Relaxed structures: In3AlSb4

In In3AlSb4, one In atom in 12 (site 2 of 2) was replaced by Ga, Cd or Hg. All runs used one cell of 32 atoms, in which the atoms and the lattice relaxed.

In3AlSb4 (I-42m), relaxed in HISS:
{"group": "I-42m", "cell": {"a": 6.41, "c": 12.811}, "sites": [["Al", "2b", 0, 0, 0.5], ["In", "2a", 0, 0, 0], ["In", "4d", 0, 0.5, 0.25], ["Sb", "8i", 0.2401, 0.2401, 0.3789]]}

Ga substituting for In (site 2 of 2) in In3AlSb4 (I-42m), 1 in 12, relaxed in r2SCAN:
{"group": "I-4", "cell": {"a": 9.106, "c": 25.637}, "sites": [["Al", "8g", 0.247, 0.247, 0.3761], ["Ga", "2b", 0, 0, 0.5], ["In", "2a", 0, 0, 0], ["In", "2c", 0, 0.5, 0.25], ["In", "2d", 0, 0.5, 0.75], ["In", "4e", 0, 0, 0.2475], ["In", "4f", 0, 0.5, 0], ["In", "8g", 0.2472, 0.7527, 0.376], ["Sb", "8g", 0.0102, 0.2396, 0.4389], ["Sb", "8g", 0.0105, 0.2504, 0.9352], ["Sb", "8g", 0.0106, 0.7519, 0.6861], ["Sb", "8g", 0.0107, 0.7468, 0.1836]]}

Ga substituting for In (site 2 of 2) in In3AlSb4 (I-42m), 1 in 12, relaxed in PBEsol:
{"group": "I-4", "cell": {"a": 9.064, "c": 25.488}, "sites": [["Al", "8g", 0.2469, 0.2471, 0.3761], ["Ga", "2b", 0, 0, 0.5], ["In", "2a", 0, 0, 0], ["In", "2c", 0, 0.5, 0.25], ["In", "2d", 0, 0.5, 0.75], ["In", "4e", 0, 0, 0.2475], ["In", "4f", 0, 0.5, 0.0001], ["In", "8g", 0.2471, 0.7528, 0.376], ["Sb", "8g", 0.0098, 0.2397, 0.4389], ["Sb", "8g", 0.0101, 0.2504, 0.9352], ["Sb", "8g", 0.0102, 0.7467, 0.1836], ["Sb", "8g", 0.0103, 0.752, 0.6862]]}

Ga substituting for In (site 2 of 2) in In3AlSb4 (I-42m), 1 in 12, relaxed in r2SCAN+D3(BJ)-ATM:
{"group": "I-4", "cell": {"a": 9.067, "c": 25.525}, "sites": [["Al", "8g", 0.2469, 0.247, 0.3761], ["Ga", "2b", 0, 0, 0.5], ["In", "2a", 0, 0, 0], ["In", "2c", 0, 0.5, 0.25], ["In", "2d", 0, 0.5, 0.75], ["In", "4e", 0, 0, 0.2474], ["In", "4f", 0, 0.5, 0.0001], ["In", "8g", 0.2471, 0.7528, 0.376], ["Sb", "8g", 0.0102, 0.2395, 0.4389], ["Sb", "8g", 0.0105, 0.2504, 0.9351], ["Sb", "8g", 0.0107, 0.752, 0.6862], ["Sb", "8g", 0.0107, 0.7467, 0.1835]]}

Ga substituting for In (site 2 of 2) in In3AlSb4 (I-42m), 1 in 12, relaxed in HISS:
{"group": "I-4", "cell": {"a": 9.032, "c": 25.501}, "sites": [["Al", "8g", 0.2472, 0.2472, 0.376], ["Ga", "2b", 0, 0, 0.5], ["In", "2a", 0, 0, 0], ["In", "2c", 0, 0.5, 0.25], ["In", "2d", 0, 0.5, 0.75], ["In", "4e", 0, 0, 0.2477], ["In", "4f", 0, 0.5, 0], ["In", "8g", 0.2473, 0.7526, 0.3759], ["Sb", "8g", 0.0095, 0.24, 0.4389], ["Sb", "8g", 0.0099, 0.2504, 0.9353], ["Sb", "8g", 0.01, 0.747, 0.1838], ["Sb", "8g", 0.01, 0.7518, 0.6862]]}

Ga substituting for In (site 2 of 2) in In3AlSb4 (I-42m), 1 in 12, relaxed in HSE06:
{"group": "I-4", "cell": {"a": 9.087, "c": 25.658}, "sites": [["Al", "8g", 0.2472, 0.2472, 0.376], ["Ga", "2b", 0, 0, 0.5], ["In", "2a", 0, 0, 0], ["In", "2c", 0, 0.5, 0.25], ["In", "2d", 0, 0.5, 0.75], ["In", "4e", 0, 0, 0.2477], ["In", "4f", 0, 0.5, 0], ["In", "8g", 0.2473, 0.7526, 0.3759], ["Sb", "8g", 0.01, 0.24, 0.4387], ["Sb", "8g", 0.0104, 0.2504, 0.9352], ["Sb", "8g", 0.0105, 0.747, 0.1837], ["Sb", "8g", 0.0105, 0.7518, 0.6861]]}

Cd substituting for In (site 2 of 2) in In3AlSb4 (I-42m), 1 in 12, relaxed in r2SCAN:
{"group": "I-4", "cell": {"a": 9.095, "c": 25.94}, "sites": [["Al", "8g", 0.2482, 0.7491, 0.1248], ["Cd", "2b", 0, 0, 0.5], ["In", "2a", 0, 0, 0], ["In", "2c", 0, 0.5, 0.25], ["In", "2d", 0, 0.5, 0.75], ["In", "4e", 0, 0, 0.2513], ["In", "4f", 0, 0.5, 0.0014], ["In", "8g", 0.2482, 0.7485, 0.3756], ["Sb", "8g", 0.0101, 0.7516, 0.1861], ["Sb", "8g", 0.0103, 0.2508, 0.9356], ["Sb", "8g", 0.0103, 0.7489, 0.6847], ["Sb", "8g", 0.0112, 0.2472, 0.4354]]}

Cd substituting for In (site 2 of 2) in In3AlSb4 (I-42m), 1 in 12, relaxed in PBEsol:
{"group": "I-4", "cell": {"a": 9.052, "c": 25.769}, "sites": [["Al", "8g", 0.2481, 0.7489, 0.1247], ["Cd", "2b", 0, 0, 0.5], ["In", "2a", 0, 0, 0], ["In", "2c", 0, 0.5, 0.25], ["In", "2d", 0, 0.5, 0.75], ["In", "4e", 0, 0, 0.2514], ["In", "4f", 0, 0.5, 0.0016], ["In", "8g", 0.2481, 0.7483, 0.3757], ["Sb", "8g", 0.0097, 0.7517, 0.1861], ["Sb", "8g", 0.0098, 0.7488, 0.6847], ["Sb", "8g", 0.01, 0.2511, 0.9358], ["Sb", "8g", 0.0108, 0.2462, 0.4358]]}

Cd substituting for In (site 2 of 2) in In3AlSb4 (I-42m), 1 in 12, relaxed in r2SCAN+D3(BJ)-ATM:
{"group": "I-4", "cell": {"a": 9.057, "c": 25.827}, "sites": [["Al", "8g", 0.2482, 0.7491, 0.1248], ["Cd", "2b", 0, 0, 0.5], ["In", "2a", 0, 0, 0], ["In", "2c", 0, 0.5, 0.25], ["In", "2d", 0, 0.5, 0.75], ["In", "4e", 0, 0, 0.2514], ["In", "4f", 0, 0.5, 0.0014], ["In", "8g", 0.2482, 0.7484, 0.3756], ["Sb", "8g", 0.0101, 0.7517, 0.1861], ["Sb", "8g", 0.0103, 0.7488, 0.6847], ["Sb", "8g", 0.0103, 0.2509, 0.9356], ["Sb", "8g", 0.0113, 0.2471, 0.4355]]}

Cd substituting for In (site 2 of 2) in In3AlSb4 (I-42m), 1 in 12, relaxed in HSE06:
{"group": "I-4", "cell": {"a": 9.086, "c": 25.92}, "sites": [["Al", "8g", 0.2482, 0.7491, 0.1249], ["Cd", "2b", 0, 0, 0.5], ["In", "2a", 0, 0, 0], ["In", "2c", 0, 0.5, 0.25], ["In", "2d", 0, 0.5, 0.75], ["In", "4e", 0, 0, 0.2513], ["In", "4f", 0, 0.5, 0.0013], ["In", "8g", 0.2485, 0.7485, 0.3755], ["Sb", "8g", 0.0099, 0.7517, 0.1862], ["Sb", "8g", 0.0102, 0.7489, 0.6848], ["Sb", "8g", 0.0103, 0.2508, 0.9357], ["Sb", "8g", 0.011, 0.2476, 0.4352]]}

Hg substituting for In (site 2 of 2) in In3AlSb4 (I-42m), 1 in 12, relaxed in r2SCAN:
{"group": "I-4", "cell": {"a": 9.097, "c": 25.932}, "sites": [["Al", "8g", 0.2488, 0.7492, 0.1248], ["Hg", "2b", 0, 0, 0.5], ["In", "2a", 0, 0, 0], ["In", "2c", 0, 0.5, 0.25], ["In", "2d", 0, 0.5, 0.75], ["In", "4e", 0, 0, 0.2511], ["In", "4f", 0, 0.5, 0.0009], ["In", "8g", 0.2485, 0.7487, 0.3755], ["Sb", "8g", 0.0102, 0.7491, 0.6848], ["Sb", "8g", 0.0104, 0.2506, 0.9356], ["Sb", "8g", 0.0104, 0.7513, 0.1859], ["Sb", "8g", 0.0109, 0.2472, 0.4355]]}

Hg substituting for In (site 2 of 2) in In3AlSb4 (I-42m), 1 in 12, relaxed in PBEsol:
{"group": "I-4", "cell": {"a": 9.05, "c": 25.783}, "sites": [["Al", "8g", 0.2487, 0.749, 0.1247], ["Hg", "2b", 0, 0, 0.5], ["In", "2a", 0, 0, 0], ["In", "2c", 0, 0.5, 0.25], ["In", "2d", 0, 0.5, 0.75], ["In", "4e", 0, 0, 0.2512], ["In", "4f", 0, 0.5, 0.0011], ["In", "8g", 0.2484, 0.7485, 0.3755], ["Sb", "8g", 0.0098, 0.7489, 0.6848], ["Sb", "8g", 0.01, 0.2508, 0.9357], ["Sb", "8g", 0.01, 0.7514, 0.186], ["Sb", "8g", 0.0104, 0.2462, 0.4359]]}

Hg substituting for In (site 2 of 2) in In3AlSb4 (I-42m), 1 in 12, relaxed in r2SCAN+D3(BJ)-ATM:
{"group": "I-4", "cell": {"a": 9.056, "c": 25.825}, "sites": [["Al", "8g", 0.2488, 0.7492, 0.1248], ["Hg", "2b", 0, 0, 0.5], ["In", "2a", 0, 0, 0], ["In", "2c", 0, 0.5, 0.25], ["In", "2d", 0, 0.5, 0.75], ["In", "4e", 0, 0, 0.2511], ["In", "4f", 0, 0.5, 0.0009], ["In", "8g", 0.2485, 0.7487, 0.3755], ["Sb", "8g", 0.0102, 0.749, 0.6848], ["Sb", "8g", 0.0104, 0.2506, 0.9356], ["Sb", "8g", 0.0104, 0.7513, 0.1859], ["Sb", "8g", 0.0108, 0.2471, 0.4356]]}

Hg substituting for In (site 2 of 2) in In3AlSb4 (I-42m), 1 in 12, relaxed in HSE06:
{"group": "I-4", "cell": {"a": 9.076, "c": 25.962}, "sites": [["Al", "8g", 0.2488, 0.7492, 0.1249], ["Hg", "2b", 0, 0, 0.5], ["In", "2a", 0, 0, 0], ["In", "2c", 0, 0.5, 0.25], ["In", "2d", 0, 0.5, 0.75], ["In", "4e", 0, 0, 0.2511], ["In", "4f", 0, 0.5, 0.0006], ["In", "8g", 0.2487, 0.2512, 0.1247], ["Sb", "8g", 0.0101, 0.7491, 0.6849], ["Sb", "8g", 0.0103, 0.7512, 0.186], ["Sb", "8g", 0.0103, 0.2504, 0.9356], ["Sb", "8g", 0.0104, 0.2474, 0.4354]]}
